Relaxed structures: I-42d CuAlS2(110) on F-43m GaP(110)

1 cell of CuAlS2(110) on 2 of GaP(110), with [1-11] along [1-1-2]; the film is strained by +4.0% and +3.0% in the plane and −2.7% along its normal. The learned potential PET-MAD placed the film on the substrate, for up to three pairs of terminations. DFT then relaxed up to 6 Å on each side of the interface, with the rest of the substrate held and the rest of the film rigid, and the same atoms of each slab alone.

The interface (10 Al, 10 Cu, 20 Ga, 20 P and 20 S atoms), relaxed in r2SCAN+rVV10:
80
Lattice="3.8427 5.4344 0 -3.8427 5.4344 0 0 0 50.4" pbc="T T F"
P -0.006 1.202 7.227
P -0.006 6.637 7.227
Ga -1.927 7.773 7.827
Ga 1.916 7.773 7.827
Ga -0.001 0.001 9.277
Ga -0.001 5.435 9.277
P -1.923 4.078 9.363
P 1.919 4.078 9.363
P -0.001 1.336 11.254
P -0.001 6.77 11.254
Ga -1.92 8.138 11.291
Ga 1.922 8.138 11.291
Ga 0 0 13.19
P -1.921 4.076 13.19
P 1.921 4.076 13.19
Ga 0 5.434 13.19
P 0 1.359 15.111
Ga -1.921 2.717 15.111
Ga 1.921 2.717 15.111
P 0 6.793 15.111
Ga 0 0 17.033
P -1.921 4.076 17.033
P 1.921 4.076 17.033
Ga 0 5.434 17.033
P 0 1.359 18.954
Ga -1.921 2.717 18.954
Ga 1.921 2.717 18.954
P 0 6.793 18.954
P -1.919 4.074 20.867
P 1.92 4.078 20.873
Ga -3.838 5.432 20.874
Ga -0.004 5.436 20.872
P -0.011 1.364 22.799
Ga -1.924 2.748 22.811
P 0.011 6.799 22.789
Ga -1.918 8.141 22.783
Ga 0.059 10.755 24.619
P 1.905 4.054 24.731
Ga -0.065 5.382 24.66
P -1.907 3.978 24.784
S 0.032 1.287 26.622
S -0.017 6.698 26.602
Al -1.848 8.035 26.582
Cu 1.871 8.056 26.553
S 1.957 3.983 28.399
Cu -0.004 5.28 28.409
Al 0.008 10.706 28.429
S -1.947 3.978 28.456
S -0.026 1.268 30.198
Cu -1.904 7.997 30.238
Al 1.922 8.011 30.24
S 0.043 6.694 30.257
S -1.876 3.977 32.033
Cu 0.012 10.717 32.049
S 1.895 3.989 32.076
Al 0.007 5.298 32.054
S -0.026 6.707 33.845
S 0.046 1.26 33.888
Al -1.914 8.017 33.866
Cu 1.932 7.998 33.873
S -1.947 3.989 35.706
S 1.967 3.977 35.663
Cu 0.012 5.283 35.679
Al 0.007 10.733 35.685
S -0.026 1.272 37.475
S 0.046 6.694 37.518
Cu -1.911 7.998 37.503
Al 1.929 8.017 37.496
S -1.874 4.021 39.27
S 1.904 3.979 39.312
Al 0.032 5.319 39.33
Cu -0.001 10.726 39.424
S -0.014 6.757 41.096
Al -1.948 8.003 41.135
S -0.043 1.361 41.184
Cu 1.782 8.302 41.271
Al 0.146 10.288 42.294
Cu -0.035 4.914 42.404
S 2.006 3.972 42.88
S -1.916 4.034 43.204

The strained slab of I-42d CuAlS2(110) alone (10 Al, 10 Cu and 20 S atoms), relaxed in r2SCAN+rVV10:
40
Lattice="3.8427 5.4344 0 -3.8427 5.4344 0 0 0 30.24" pbc="T T F"
S -0.003 6.733 6.68
S 0.066 1.259 6.99
Cu 1.868 7.65 7.456
Al -1.789 7.582 7.565
Cu -0.136 5.557 8.614
S 1.876 4.078 8.705
Al -0.033 10.736 8.745
S -1.95 4.04 8.797
Cu -1.939 8.033 10.496
S -0.034 1.263 10.573
S 0.043 6.734 10.619
Al 1.941 8.039 10.569
S -1.879 3.98 12.376
S 1.892 3.992 12.419
Al 0.004 5.301 12.398
Cu 0.009 10.72 12.392
S 0.043 1.263 14.232
S -0.029 6.71 14.188
Al -1.917 8.019 14.21
Cu 1.929 8 14.216
S -1.95 3.992 16.05
S 1.964 3.98 16.007
Cu 0.01 5.286 16.023
Al 0.004 10.736 16.028
S -0.029 1.275 17.819
Cu -1.914 8 17.846
Al 1.926 8.019 17.84
S 0.043 6.697 17.862
S -1.877 4.024 19.614
S 1.901 3.982 19.655
Al 0.029 5.322 19.674
Cu -0.004 10.728 19.768
S -0.017 6.76 21.44
S -0.046 1.364 21.527
Al -1.951 8.006 21.479
Cu 1.779 8.304 21.615
Al 0.143 10.291 22.637
Cu -0.037 4.917 22.747
S 2.003 3.975 23.223
S -1.919 4.037 23.548
